Relaxed surfaces of Nb4SiC3 (P63/mmc)

Miller indices refer to the conventional cell with roughly a = 3.2 Å, c = 23.0 Å. A slab's termination, or an adsorbate's site, needn't be the most stable one. Unless it was free, the lattice is the bulk crystal's, which may come from another functional.

A (0001) slab with F added as an adsorbate (C24FNb32Si8), relaxed in r2SCAN with the first 32 atoms held:
65
Lattice="3.1912 5.5273 0 -3.1912 5.5273 0 0 0 35.6714" pbc="T T F"
Si 0 3.515 5.94
Si 0 9.042 5.94
Si -1.596 5.203 5.987
Si 1.596 5.203 5.987
Nb -1.596 2.845 8.039
Nb 1.596 2.845 8.039
Nb 0 5.492 8.108
Nb 0 11.019 8.108
C 0 1.856 9.209
C 0 7.383 9.209
C -1.596 4.585 9.269
C 1.596 4.585 9.269
Nb 0 3.685 10.522
Nb -1.596 6.449 10.522
Nb 1.596 6.449 10.522
Nb 0 9.212 10.522
C 0 0 11.846
C -1.596 2.764 11.846
C 1.596 2.764 11.846
C 0 5.527 11.846
Nb 0 1.842 13.17
Nb -1.596 4.606 13.17
Nb 1.596 4.606 13.17
Nb 0 7.37 13.17
C 0 3.685 14.436
C -1.596 6.449 14.436
C 1.596 6.449 14.436
C 0 9.212 14.436
Nb 0 0 15.619
Nb -1.596 2.764 15.619
Nb 1.596 2.764 15.619
Nb 0 5.527 15.619
Si -0.002 1.849 17.563
Si -1.596 4.61 17.563
Si 1.596 4.613 17.564
Si 0.002 7.376 17.563
Nb 0 0.01 19.508
Nb -1.596 2.775 19.508
Nb 1.596 2.775 19.506
Nb 0 5.538 19.508
C -0.002 3.697 20.697
C -1.596 6.457 20.695
C 1.596 6.46 20.692
C 0.002 9.225 20.697
Nb -0.002 1.855 21.958
Nb -1.596 4.617 21.971
Nb 1.596 4.62 21.959
Nb 0.002 7.382 21.958
C -0.003 0.014 23.292
C -1.596 2.772 23.292
C 1.596 2.776 23.285
C 0.003 5.542 23.292
Nb 0.022 3.685 24.615
Nb -1.596 6.487 24.614
Nb 1.596 6.462 24.599
Nb -0.022 9.212 24.615
C -1.596 4.619 25.847
C 0.004 1.857 25.946
C 1.596 4.615 25.947
C -0.004 7.385 25.946
Nb -1.596 2.799 27.046
Nb 1.596 2.776 27.037
Nb -3.172 5.529 27.046
Nb -0.019 5.529 27.046
F -1.596 4.62 28.446

A (0001) slab with F added as an adsorbate (C24FNb32Si8), relaxed in r2SCAN with the first 32 atoms held:
65
Lattice="3.1912 5.5273 0 -3.1912 5.5273 0 0 0 35.6714" pbc="T T F"
Si 0 3.515 5.94
Si 0 9.042 5.94
Si -1.596 5.203 5.987
Si 1.596 5.203 5.987
Nb -1.596 2.845 8.039
Nb 1.596 2.845 8.039
Nb 0 5.492 8.108
Nb 0 11.019 8.108
C 0 1.856 9.209
C 0 7.383 9.209
C -1.596 4.585 9.269
C 1.596 4.585 9.269
Nb 0 3.685 10.522
Nb -1.596 6.449 10.522
Nb 1.596 6.449 10.522
Nb 0 9.212 10.522
C 0 0 11.846
C -1.596 2.764 11.846
C 1.596 2.764 11.846
C 0 5.527 11.846
Nb 0 1.842 13.17
Nb -1.596 4.606 13.17
Nb 1.596 4.606 13.17
Nb 0 7.37 13.17
C 0 3.685 14.436
C -1.596 6.449 14.436
C 1.596 6.449 14.436
C 0 9.212 14.436
Nb 0 0 15.619
Nb -1.596 2.764 15.619
Nb 1.596 2.764 15.619
Nb 0 5.527 15.619
Si -0.002 1.841 17.561
Si -1.596 4.606 17.561
Si 1.596 4.609 17.563
Si 0.002 7.369 17.561
Nb 0 0.001 19.504
Nb -1.596 2.764 19.504
Nb 1.596 2.764 19.497
Nb 0 5.528 19.504
C -0.002 3.685 20.693
C -1.596 6.447 20.693
C 1.596 6.449 20.695
C 0.002 9.213 20.693
Nb 0.006 1.848 21.959
Nb -1.596 4.605 21.964
Nb 1.596 4.599 21.961
Nb -0.006 7.375 21.959
C 1.596 2.764 23.268
C 0.002 5.528 23.282
C 3.189 5.528 23.282
C 1.596 8.289 23.282
Nb -0.002 3.686 24.619
Nb -1.596 6.446 24.618
Nb 1.596 6.448 24.6
Nb 0.002 9.213 24.619
C 0.003 1.844 25.926
C -1.596 4.606 25.867
C 1.596 4.602 25.926
C -0.003 7.371 25.926
Nb -1.596 2.777 27.022
Nb 1.596 2.763 27.015
Nb -3.18 5.52 27.022
Nb -0.012 5.52 27.022
F 1.596 6.446 28.372

A (0001) slab with F added as an adsorbate (C24FNb32Si8), relaxed in r2SCAN with the first 32 atoms held:
65
Lattice="3.1912 5.5273 0 -3.1912 5.5273 0 0 0 35.6714" pbc="T T F"
Nb 0 0 6.172
Nb -1.596 2.764 6.172
Nb 1.596 2.764 6.172
Nb 0 5.528 6.172
C 0 1.842 7.272
C -1.596 4.606 7.272
C 1.596 4.606 7.272
C 0 7.37 7.272
Nb 0 3.684 8.592
Nb -1.596 6.448 8.593
Nb 1.596 6.448 8.593
Nb 0 9.212 8.592
C 0 0 9.913
C -1.596 2.764 9.913
C 1.596 2.764 9.913
C 0 5.527 9.913
Nb 0 1.842 11.237
Nb -1.596 4.606 11.237
Nb 1.596 4.606 11.237
Nb 0 7.37 11.237
C 0 3.685 12.503
C -1.596 6.449 12.503
C 1.596 6.449 12.503
C 0 9.212 12.503
Nb 0 0 13.685
Nb -1.596 2.764 13.685
Nb 1.596 2.764 13.685
Nb 0 5.527 13.685
Si 0 1.842 15.619
Si -1.596 4.606 15.619
Si 1.596 4.606 15.619
Si 0 7.37 15.619
Nb 0 0.001 17.557
Nb 1.595 2.764 17.557
Nb 0 5.527 17.559
Nb 1.594 8.292 17.563
C -0.001 3.686 18.744
C -1.597 6.45 18.743
C 1.594 6.449 18.744
C 0.001 9.212 18.745
Nb 0.002 1.841 20.009
Nb -1.592 4.608 20.01
Nb 1.599 4.604 20.006
Nb 0.001 7.366 20.01
C -0.002 0.003 21.337
C 1.593 2.764 21.337
C -0.003 5.529 21.337
C 1.594 8.292 21.335
Nb -0.006 3.691 22.658
Nb -1.619 6.462 22.673
Nb 1.588 6.452 22.658
Nb 0.005 9.209 22.674
C -0.005 1.845 23.936
C 1.598 4.605 23.926
C -1.61 4.611 23.954
C -0.012 7.381 23.954
Nb -1.537 2.73 25.127
Nb 1.583 2.804 25.101
Nb -0.007 5.532 25.091
Nb 3.15 5.519 25.101
Si -0.111 3.629 27.117
Si 1.588 6.574 27.117
Si 2.209 4.253 27.255
Si -0.472 5.802 27.912
F -0.27 9.371 28.628
